Relaxed structures: F-43m NbFeSb(110) on I-42d CuInSe2(110)

2 cells of NbFeSb(110) on 1 of CuInSe2(110), with [1-12] along [1-11]; the film is strained by −1.8% and −2.1% in the plane and +1.7% along its normal. The learned potential PET-MAD placed the film on the substrate, for up to three pairs of terminations. DFT then relaxed up to 6 Å on each side of the interface, with the rest of the substrate held and the rest of the film rigid, and the same atoms of each slab alone.

The interface (11 Cu, 22 Fe, 11 In, 22 Nb, 22 Sb and 22 Se atoms), relaxed in r2SCAN+rVV10:
110
Lattice="7.1032 0 0 -2.3901 6.689 0 0 0 57.6" pbc="T T F"
Se 2.552 0.927 6.65
Se 4.715 4.078 6.817
Cu 2.667 3.074 7.538
In -1.908 6.515 7.521
Cu 3.309 0.126 8.759
Se 1.193 4.343 8.862
In 5.916 3.265 8.964
Se 5.732 0.689 9.094
Se 2.285 0.762 10.863
In 2.359 3.377 10.986
Cu 4.705 6.684 10.969
Se 4.801 4.273 11.12
Se 5.988 0.937 12.911
In 3.552 0 13.034
Cu -1.195 3.345 13.034
Se 1.099 4.08 13.158
Se 4.65 4.08 14.956
In 0 0 15.08
Cu 2.357 3.345 15.08
Se 2.436 0.937 15.203
Se 1.241 4.282 17.002
Cu 3.552 0 17.125
In -1.195 3.345 17.125
Se 5.845 0.735 17.249
Se 2.294 0.735 19.047
Cu 0 0 19.171
In 2.357 3.345 19.171
Se 4.793 4.282 19.295
Se 5.988 0.937 21.093
In 3.552 0 21.217
Cu -1.195 3.345 21.217
Se 1.099 4.08 21.34
Se 4.659 4.084 23.133
Cu 2.394 3.312 23.192
In 0.014 0.006 23.258
Se 2.46 0.931 23.422
Se 1.203 4.342 25.02
Cu 3.552 0.041 25.39
Se 5.872 0.749 25.443
In 5.866 3.381 25.355
In 2.073 3.365 27.17
Cu 0.048 0.212 27.345
Se 2.508 0.693 27.469
Se 4.789 4.323 27.585
Sb 5.87 1.026 29.424
Nb 3.488 2.678 29.528
Fe 3.432 0.255 29.641
Fe 5.758 3.586 29.621
Sb 1.065 4.407 29.586
Nb -1.274 6.079 29.555
Fe 7.016 0.222 31.632
Nb -0.118 2.706 31.633
Fe 2.272 3.555 31.633
Nb 2.277 6.096 31.635
Sb 2.28 1.054 31.697
Sb 4.632 4.397 31.685
Fe 3.461 0.224 33.792
Sb 5.853 1.038 33.78
Nb 3.466 2.721 33.793
Fe 5.814 3.564 33.788
Sb 1.105 4.382 33.763
Nb -1.28 6.061 33.792
Fe 7.014 0.218 35.906
Sb 2.298 1.039 35.906
Nb -0.089 2.721 35.905
Fe 2.268 3.562 35.906
Sb 4.655 4.384 35.906
Nb 2.268 6.066 35.905
Fe 3.463 0.218 38.031
Sb 5.85 1.039 38.031
Nb 3.463 2.721 38.03
Fe 5.819 3.562 38.031
Sb 1.103 4.384 38.031
Nb -1.284 6.066 38.03
Fe 7.014 0.218 40.155
Sb 2.298 1.039 40.156
Nb -0.089 2.721 40.154
Fe 2.268 3.562 40.155
Sb 4.655 4.384 40.156
Nb 2.268 6.066 40.154
Fe 3.463 0.218 42.28
Sb 5.85 1.039 42.281
Nb 3.463 2.721 42.279
Fe 5.819 3.562 42.28
Sb 1.103 4.384 42.281
Nb -1.284 6.066 42.279
Fe 7.014 0.218 44.405
Sb 2.298 1.039 44.406
Nb -0.089 2.721 44.404
Fe 2.268 3.562 44.405
Sb 4.655 4.384 44.406
Nb 2.268 6.066 44.404
Fe 3.472 0.21 46.493
Nb 3.473 2.716 46.5
Fe 5.829 3.554 46.493
Nb -1.274 6.06 46.5
Sb 5.858 1.032 46.557
Sb 1.111 4.376 46.557
Sb 2.298 1.038 48.588
Sb 4.654 4.382 48.588
Fe -0.053 0.191 48.655
Nb -0.079 2.714 48.724
Fe 2.303 3.536 48.655
Nb 2.277 6.059 48.724
Fe 3.459 0.218 50.603
Fe 5.816 3.562 50.603
Nb 3.51 2.687 50.67
Nb -1.237 6.032 50.67
Sb 5.91 0.991 50.96
Sb 1.163 4.335 50.96

The strained slab of F-43m NbFeSb(110) alone (22 Fe, 22 Nb and 22 Sb atoms), relaxed in r2SCAN+rVV10:
66
Lattice="7.1032 0 0 -2.3901 6.689 0 0 0 35.84" pbc="T T F"
Sb 5.886 1.033 7.106
Sb 1.139 4.378 7.106
Nb 3.453 2.747 7.418
Nb -1.293 6.092 7.418
Fe 3.421 0.267 7.46
Fe 5.777 3.612 7.46
Nb -0.143 2.779 9.345
Nb 2.213 6.123 9.345
Fe 7.012 0.24 9.387
Fe 2.266 3.584 9.387
Sb 2.247 1.095 9.491
Sb 4.604 4.439 9.491
Sb 5.833 1.071 11.52
Sb 1.086 4.415 11.52
Fe 3.437 0.256 11.564
Nb 3.446 2.752 11.571
Fe 5.794 3.601 11.564
Nb -1.3 6.097 11.571
Fe 6.99 0.255 13.672
Sb 2.274 1.077 13.672
Nb -0.114 2.758 13.671
Fe 2.243 3.599 13.672
Sb 4.63 4.421 13.672
Nb 2.243 6.103 13.671
Fe 3.438 0.255 15.797
Sb 5.825 1.077 15.797
Nb 3.438 2.758 15.796
Fe 5.795 3.599 15.797
Sb 1.079 4.421 15.797
Nb -1.308 6.103 15.796
Fe 6.99 0.255 17.921
Sb 2.274 1.077 17.922
Nb -0.114 2.758 17.921
Fe 2.243 3.599 17.921
Sb 4.63 4.421 17.922
Nb 2.243 6.103 17.921
Fe 3.438 0.255 20.046
Sb 5.825 1.077 20.047
Nb 3.438 2.758 20.045
Fe 5.795 3.599 20.046
Sb 1.079 4.421 20.047
Nb -1.308 6.103 20.045
Fe 6.99 0.255 22.171
Sb 2.274 1.077 22.172
Nb -0.114 2.758 22.17
Fe 2.243 3.599 22.171
Sb 4.63 4.421 22.172
Nb 2.243 6.103 22.17
Fe 3.448 0.247 24.259
Sb 5.833 1.069 24.324
Nb 3.448 2.753 24.266
Fe 5.804 3.591 24.259
Sb 1.087 4.413 24.324
Nb -1.299 6.097 24.266
Fe -0.078 0.228 26.421
Sb 2.273 1.075 26.354
Fe 2.279 3.573 26.421
Sb 4.63 4.42 26.354
Nb -0.104 2.752 26.49
Nb 2.253 6.096 26.49
Fe 3.434 0.255 28.369
Nb 3.485 2.724 28.436
Fe 5.791 3.599 28.369
Nb -1.262 6.069 28.436
Sb 5.885 1.028 28.726
Sb 1.138 4.372 28.726
